Relaxed point defects in Sr3Hg9TeS11 (P1)

Each is one defect in a periodic cell, named by the atoms that it adds and removes. Nearby atoms may have rearranged, and its site needn't be the most stable one. Unless it was free, the lattice is the bulk crystal's, which may come from another functional.

One Hg vacancy (Hg26S33Sr9Te3, charge -2), relaxed in r2SCAN+rVV10:
71
Lattice="11.1259 6.4452 0.0446 -11.1547 6.4445 -0.0437 5.0568 -0.001 13.0997" pbc="T T T"
Te -3.877 6.591 0.026
S 0.004 8.521 0.013
S 3.694 10.649 0.031
Te 0.023 0.047 0.074
Hg -1.915 2.383 1.61
Hg 1.767 4.448 1.646
Hg -5.615 4.459 1.567
Hg -9.01 6.663 1.622
Hg 1.774 8.79 1.636
Hg -1.898 10.833 1.572
Hg 5.704 6.586 1.712
Hg -1.867 6.733 1.746
S -3.776 4.174 3.12
S -0.105 2.153 3.192
S 3.573 4.323 3.225
S -7.274 6.377 3.23
S -0.005 6.383 3.243
S -3.641 8.635 3.247
S 3.581 8.625 3.224
S -0.106 10.6 3.165
S 7.505 6.342 3.26
Hg 6.654 4.522 4.596
Hg 2.791 6.932 4.713
Hg -1.147 9.051 4.677
Hg 2.784 2.795 4.845
Hg -0.916 4.847 4.807
Hg 10.206 7.019 4.82
Hg -4.582 7.092 4.766
Hg 6.51 9.114 4.79
Hg 2.842 11.283 4.788
S -5.525 5.646 6.424
S 1.863 1.35 6.482
S -1.849 3.453 6.477
S 5.602 3.482 6.501
S 1.88 5.613 6.491
S 9.336 5.601 6.513
S 5.584 7.779 6.502
S 1.875 9.969 6.508
S -1.81 7.754 6.579
Sr 4.386 1.35 8.107
Sr 0.656 3.503 8.132
Sr -3.066 5.62 8.09
Sr 4.384 5.622 8.096
Sr 8.094 7.718 8.133
Sr 0.687 7.78 8.103
Sr 4.384 9.957 8.084
Sr 8.113 3.477 8.171
Sr 11.798 5.635 8.178
S 3.165 3.489 9.712
S -0.593 5.636 9.741
S -4.291 7.782 9.652
S 3.216 7.818 9.734
S -0.498 9.898 9.704
S 6.893 9.851 9.708
S 3.149 12.104 9.734
S 6.829 5.625 9.768
S 10.605 7.814 9.762
Hg -1.667 7.018 11.361
Hg 2.269 9.268 11.375
Hg 2.237 4.803 11.473
Hg 5.84 6.96 11.474
Hg 13.307 6.975 11.52
Hg 9.66 9.149 11.499
Hg 5.988 11.165 11.46
Hg 6.205 2.649 11.634
Hg 9.669 4.262 11.839
S -2.475 8.534 12.995
S 1.437 10.813 12.993
S 1.388 2.136 13.073
S 5.086 4.237 13.098
Te 8.753 6.451 13.104

One Hg vacancy (Hg26S33Sr9Te3), relaxed in r2SCAN+rVV10:
71
Lattice="11.1259 6.4452 0.0446 -11.1547 6.4445 -0.0437 5.0568 -0.001 13.0997" pbc="T T T"
S 0.046 8.557 0.037
S -3.674 2.177 0.061
S 0.052 4.167 0.101
Te 10.97 6.452 0.086
S 3.697 10.684 0.077
S 7.322 4.271 0.166
Te 3.655 6.486 0.163
Te -3.744 6.671 0.59
Hg -1.175 6.355 1.268
Hg 5.348 2.939 1.467
Hg -9.159 6.662 1.548
Hg 5.938 6.793 1.528
Hg -1.824 2.384 1.59
Hg -5.628 4.204 1.6
Hg 1.913 4.331 1.638
Hg -1.943 10.846 1.64
Hg 1.798 8.856 1.69
S -3.91 8.024 2.628
S -0.051 2.144 3.214
S -3.823 4.078 3.199
S 3.773 4.14 3.216
S 0.266 6.241 3.241
S -7.462 6.388 3.24
S -0.093 10.596 3.166
S 7.55 6.379 3.299
S 3.594 8.633 3.291
Hg -4.677 6.558 4.432
Hg 2.918 2.551 4.785
Hg -0.765 4.755 4.784
Hg -0.915 9.1 4.789
Hg 2.733 11.27 4.822
Hg 6.501 4.989 4.906
Hg 2.761 7.089 4.902
Hg 10.23 7.057 4.869
Hg 6.462 9.076 4.926
S -5.553 5.544 6.416
S -1.861 7.728 6.438
S 1.83 1.337 6.512
S -1.768 3.472 6.515
S 5.591 3.522 6.506
S 9.348 5.609 6.537
S 1.808 9.891 6.524
S 1.936 5.609 6.565
S 5.558 7.681 6.604
Sr 4.392 1.288 8.051
Sr 8.089 3.447 8.106
Sr -3.071 5.617 8.056
Sr 8.126 7.752 8.131
Sr 0.748 3.506 8.244
Sr 11.812 5.62 8.205
Sr 0.63 7.723 8.166
Sr 4.31 9.916 8.159
Sr 4.323 5.554 8.327
S -4.287 7.775 9.693
S -0.573 9.882 9.718
S 6.871 9.866 9.71
S 3.263 3.318 9.838
S -0.642 5.623 9.799
S 6.886 5.636 9.815
S 10.599 7.806 9.841
S 3.11 12.092 9.811
S 3.109 7.845 9.885
Hg 5.682 2.873 11.207
Hg 13.419 7.569 11.163
Hg 5.894 11.352 11.283
Hg 9.585 4.809 11.423
Hg -1.619 7.047 11.417
Hg 5.987 7.182 11.391
Hg 2.122 9.288 11.497
Hg 9.649 9.265 11.475
S -2.54 8.508 13.037

One Hg vacancy (Hg26S33Sr9Te3, charge +2), relaxed in r2SCAN+rVV10:
71
Lattice="11.1259 6.4452 0.0446 -11.1547 6.4445 -0.0437 5.0568 -0.001 13.0997" pbc="T T T"
S -3.48 2.143 -0.001
S 7.429 4.313 0.037
Te -0.028 0.049 0.063
S 0.03 4.248 0.051
Te 3.611 6.49 0.055
S -0.18 8.479 0.123
Hg -5.533 8.689 1.405
Hg -1.656 2.511 1.622
Hg -5.693 4.277 1.636
Hg 1.894 4.288 1.587
Hg -9.085 6.606 1.633
Hg -1.92 10.986 1.607
Hg 1.678 8.792 1.67
Hg 5.548 6.516 1.857
Hg -1.646 7.357 2.13
S -3.727 8.422 2.989
S 3.767 4.084 3.1
S -3.761 4.247 3.061
S 0.184 6.156 3.179
S -7.285 6.353 3.188
S 3.543 8.583 3.184
S -0.089 10.705 3.168
S 0.038 2.156 3.29
S 7.472 6.425 3.269
Hg -4.565 6.864 4.65
Hg 2.895 2.689 4.812
Hg -0.818 4.778 4.826
Hg 2.689 7.025 4.783
Hg 6.594 9.159 4.784
Hg 2.87 11.312 4.804
Hg 10.221 7.058 4.866
Hg -0.917 9.329 4.91
Hg 6.541 5.042 4.988
S -5.53 5.653 6.449
S 5.634 7.747 6.444
S -1.865 7.806 6.438
S 1.89 9.915 6.438
S 1.901 1.351 6.501
S -1.885 3.464 6.487
S 5.583 3.52 6.533
S 1.911 5.571 6.497
S 9.289 5.591 6.491
Sr 0.688 7.784 8.031
Sr 4.381 1.335 8.116
Sr 0.62 3.444 8.131
Sr 11.807 5.603 8.09
Sr -3.049 5.657 8.073
Sr 4.402 9.893 8.084
Sr 8.072 3.48 8.184
Sr 4.341 5.686 8.176
Sr 8.089 7.719 8.181
S -0.54 5.732 9.66
S -4.298 7.795 9.748
S -0.521 9.877 9.674
S 6.91 9.89 9.715
S 3.124 12.033 9.729
S 10.604 7.685 9.797
S 3.136 7.831 9.812
S 3.12 3.537 9.917
S 6.777 5.643 9.852
Hg -1.5 7.074 11.336
Hg 9.703 4.81 11.405
Hg 2.237 9.357 11.377
Hg 5.986 11.287 11.373
Hg 5.967 2.797 11.467
Hg 13.256 6.89 11.476
Hg 9.584 9.088 11.469
Te 1.486 4.121 11.571
Hg 5.663 6.897 11.568
S -2.311 4.254 13.041
S -2.326 8.495 13.031

One Hg vacancy (Hg26S33Sr9Te3, charge +4), relaxed in r2SCAN+rVV10:
71
Lattice="11.1259 6.4452 0.0446 -11.1547 6.4445 -0.0437 5.0568 -0.001 13.0997" pbc="T T T"
S -3.589 2.082 -0.011
S 0.01 4.235 0.048
Te -0.021 0.057 0.089
S -0.204 8.501 0.118
Hg -5.528 8.696 1.425
Hg 1.818 4.304 1.634
Hg -9.064 6.618 1.646
Hg -1.821 2.589 1.685
Hg -5.681 4.288 1.698
Hg 1.631 8.788 1.69
Hg -1.959 10.986 1.653
Hg 5.472 6.568 1.86
Hg -1.668 7.391 2.127
S 3.762 4.128 3.043
S -3.726 8.474 3.014
S -3.72 4.231 3.071
S -7.228 6.332 3.149
S 3.541 8.597 3.146
S -0.004 2.136 3.216
S 0.162 6.171 3.158
S 7.421 6.426 3.238
S -0.092 10.714 3.172
Hg -4.526 6.96 4.729
Hg 2.929 2.734 4.787
Hg -0.887 4.803 4.782
Hg 10.227 7.037 4.823
Hg 2.713 7.065 4.779
Hg 6.627 9.153 4.811
Hg 2.928 11.313 4.799
Hg -0.888 9.343 4.944
Hg 6.531 5.06 4.992
S 1.982 1.311 6.435
S -1.961 3.46 6.421
S 5.617 7.736 6.442
S 1.95 9.919 6.438
S 5.585 3.507 6.521
S 1.913 5.574 6.451
S 9.32 5.591 6.481
S -5.469 5.652 6.463
S -1.818 7.786 6.467
Sr 0.575 3.397 7.889
Sr 0.758 7.792 8.026
Sr 4.431 1.312 8.114
Sr -3.005 5.639 8.106
Sr 11.844 5.589 8.094
Sr 4.324 5.682 8.147
Sr 4.459 9.897 8.111
Sr 8.088 3.479 8.179
Sr 8.07 7.678 8.175
S -0.498 9.849 9.673
S 3.168 12.042 9.738
S -0.375 5.661 9.761
S 10.616 7.718 9.757
S -4.25 7.78 9.784
S 3.177 7.834 9.834
S 7.019 9.872 9.802
S 6.72 5.603 9.862
S 2.837 3.579 9.957
Hg 9.707 4.717 11.437
Hg -1.484 7.045 11.359
Hg 2.266 9.382 11.377
Hg 6.002 11.275 11.408
Hg 6.003 2.749 11.526
Te 1.22 4.144 11.539
Hg 13.305 6.856 11.518
Hg 5.607 6.952 11.512
Hg 9.593 8.972 11.526
S -2.244 4.224 13.045
S -2.299 8.531 13.009
S 12.505 4.361 13.12
Te 8.644 6.511 13.067

One Hg vacancy (Hg26S33Sr9Te3, charge +1, atomic moments summing to 0.6 μB), loosely relaxed in r2SCAN+rVV10:
71
Lattice="11.1259 6.4452 0.0446 -11.1547 6.4445 -0.0437 5.0568 -0.001 13.0997" pbc="T T T"
S -3.474 2.198 -0.012
S 0.02 4.256 0.035
S -7.435 8.527 -0.021
S -3.749 10.625 0.042
Te 3.645 6.495 0.076
Te 11.051 6.489 0.112
S -0.169 8.452 0.123
S 3.555 10.634 0.077
Hg -5.495 8.723 1.353
Hg -1.673 2.542 1.618
Hg -5.774 4.304 1.628
Hg 1.888 4.29 1.571
Hg -9.093 6.649 1.6
Hg -1.903 10.964 1.597
Hg 1.713 8.837 1.66
Hg 5.641 6.56 1.794
Hg -1.63 7.326 2.093
S -3.717 8.364 2.974
S 3.74 4.113 3.122
S -3.825 4.217 3.055
S 0.184 6.144 3.194
S -7.318 6.38 3.203
S 7.538 6.422 3.239
S 3.55 8.554 3.222
S -0.064 10.68 3.167
S 0.022 2.168 3.287
Hg -4.565 6.807 4.615
Hg 2.866 2.7 4.815
Hg -0.807 4.76 4.84
Hg 2.713 6.982 4.806
Hg 6.518 9.146 4.786
Hg 2.847 11.306 4.797
Hg 6.594 4.978 4.889
Hg 10.241 7.074 4.891
Hg -0.883 9.288 4.897
S -5.495 5.576 6.412
S 1.872 1.36 6.503
S -1.804 3.458 6.545
S 5.646 3.496 6.458
S 1.911 5.556 6.533
S 9.317 5.593 6.505
S 5.624 7.72 6.467
S -1.839 7.797 6.452
S 1.878 9.936 6.463
Sr 4.419 1.305 8.039
Sr 0.706 7.781 8.045
Sr -3.037 5.642 8.071
Sr 11.821 5.63 8.135
Sr 4.397 9.878 8.089
Sr 8.09 3.476 8.177
Sr 4.35 5.557 8.206
Sr 8.093 7.731 8.166
Sr 0.703 3.457 8.278
S -0.568 5.773 9.716
S -4.271 7.782 9.738
S -0.515 9.88 9.682
S 6.898 9.892 9.716
S 3.155 12.034 9.726
S 3.262 3.325 9.838
S 10.569 7.706 9.832
S 3.157 7.804 9.806
S 6.811 5.638 9.851
Hg 13.5 7.318 11.214
Hg 5.808 2.826 11.343
Hg -1.599 7.16 11.316
Hg 9.75 4.863 11.394
Hg 2.24 9.295 11.398
Hg 5.937 11.283 11.364
Hg 9.544 9.127 11.507
Hg 5.677 6.865 11.575
Te 1.177 4.303 11.825

One Hg vacancy (Hg26S33Sr9Te3, charge +3, atomic moments summing to 0.6 μB), relaxed in r2SCAN+rVV10:
71
Lattice="11.1259 6.4452 0.0446 -11.1547 6.4445 -0.0437 5.0568 -0.001 13.0997" pbc="T T T"
S -0.01 4.239 0.034
S 7.438 4.334 0.03
Te -0.021 0.052 0.088
S -0.199 8.486 0.117
Hg -5.536 8.705 1.426
Hg -1.769 2.584 1.645
Hg 1.823 4.266 1.607
Hg -1.934 10.993 1.63
Hg -5.68 4.298 1.661
Hg -9.084 6.573 1.664
Hg 1.643 8.784 1.675
Hg 5.503 6.543 1.851
Hg -1.671 7.402 2.151
S -3.736 8.479 3.023
S 3.743 4.1 3.056
S -3.732 4.237 3.056
S 3.54 8.606 3.147
S -0.01 2.147 3.246
S 0.162 6.176 3.16
S -7.247 6.341 3.174
S -0.097 10.702 3.186
S 7.436 6.432 3.254
Hg -4.542 6.957 4.726
Hg 2.923 2.688 4.78
Hg -0.882 4.803 4.781
Hg 10.208 7.029 4.825
Hg 2.704 7.054 4.759
Hg 6.617 9.152 4.786
Hg 2.913 11.313 4.812
Hg 6.53 5.053 4.989
Hg -0.897 9.331 4.95
S -1.951 3.474 6.434
S 5.628 7.749 6.44
S 1.929 9.921 6.448
S 1.971 1.306 6.459
S 5.587 3.51 6.529
S 1.919 5.586 6.456
S 9.306 5.588 6.49
S -5.478 5.659 6.47
S -1.837 7.788 6.478
Sr 0.589 3.411 7.911
Sr 0.739 7.791 8.03
Sr 4.424 1.318 8.127
Sr -3.014 5.64 8.119
Sr 11.823 5.599 8.106
Sr 4.338 5.699 8.143
Sr 4.439 9.898 8.105
Sr 8.083 3.483 8.192
Sr 8.083 7.7 8.182
S 10.633 7.752 9.747
S -0.501 9.854 9.677
S 3.151 12.039 9.738
S 6.739 5.624 9.846
S -0.378 5.655 9.75
S -4.255 7.783 9.776
S 3.159 7.827 9.828
S 6.964 9.875 9.768
S 2.927 3.586 9.918
Hg 9.712 4.743 11.437
Hg -1.468 7.023 11.373
Hg 2.251 9.366 11.379
Hg 5.994 11.264 11.415
Hg 5.997 2.749 11.522
Te 1.344 4.177 11.531
Hg 5.637 6.911 11.547
Hg 13.298 6.863 11.514
Hg 9.547 8.982 11.512
S -2.238 4.281 13.009
S -2.298 8.507 13.01
S 1.492 2.11 13.072
Te 8.651 6.489 13.11

One Hg vacancy (Hg26S33Sr9Te3, charge -1, atomic moments summing to 0.6 μB), relaxed in r2SCAN+rVV10:
71
Lattice="11.1259 6.4452 0.0446 -11.1547 6.4445 -0.0437 5.0568 -0.001 13.0997" pbc="T T T"
S 3.661 10.581 0.024
Te 0.036 0.081 0.086
Hg 1.766 4.347 1.52
Hg -5.626 4.385 1.515
Hg -1.8 6.548 1.493
Hg -1.968 2.391 1.556
Hg 5.714 6.564 1.628
Hg 1.824 8.774 1.557
Hg -1.902 10.807 1.558
Hg -9.042 6.52 1.684
S -5.417 8.74 1.946
S -0.162 2.176 3.148
S -3.811 4.206 3.108
S 3.531 4.207 3.133
S -0.045 6.354 3.139
S -0.1 10.586 3.136
S 7.491 6.365 3.217
S -3.911 8.56 3.214
S 3.599 8.557 3.182
S -7.291 6.278 3.283
Hg 2.728 2.668 4.724
Hg -0.942 4.821 4.726
Hg 2.745 6.972 4.726
Hg 6.51 4.921 4.815
Hg -4.586 6.894 4.818
Hg 10.159 7.066 4.798
Hg -0.879 9.094 4.803
Hg 6.501 9.161 4.812
Hg 2.814 11.166 4.817
S 1.85 1.241 6.385
S -1.903 3.47 6.426
S 5.584 3.484 6.438
S 1.867 5.58 6.426
S -5.479 5.516 6.534
S 9.306 5.61 6.47
S -1.872 7.734 6.467
S 5.581 7.758 6.485
S 1.808 9.831 6.506
Sr 4.367 1.299 8.006
Sr 0.648 3.419 8.026
Sr 8.088 3.478 8.099
Sr 4.346 5.603 8.071
Sr 11.792 5.607 8.12
Sr 8.1 7.741 8.118
Sr 4.331 9.892 8.127
Sr -2.984 5.6 8.245
Sr 0.611 7.584 8.195
S -4.349 7.842 9.627
S -0.515 9.845 9.621
S 3.185 3.42 9.656
S 6.816 5.62 9.718
S 3.177 7.745 9.745
S 6.85 9.825 9.729
S 3.132 12.122 9.676
S -0.51 5.418 9.752
S 10.595 7.761 9.754
Hg 2.024 4.825 11.225
Hg 9.753 9.495 11.223
Hg 5.843 2.802 11.333
Hg 5.849 7.025 11.381
Hg 13.286 7.046 11.41
Hg 2.28 9.229 11.392
Hg 9.725 4.582 11.495
Hg 5.977 11.18 11.477
Hg -2.291 8.024 12.542
S 12.684 4.457 12.949
Te 1.098 6.557 13.023
S 5.009 4.242 13.053
Te 8.702 6.398 13.095
S 5.057 8.505 13.085
S 12.455 8.558 13.078
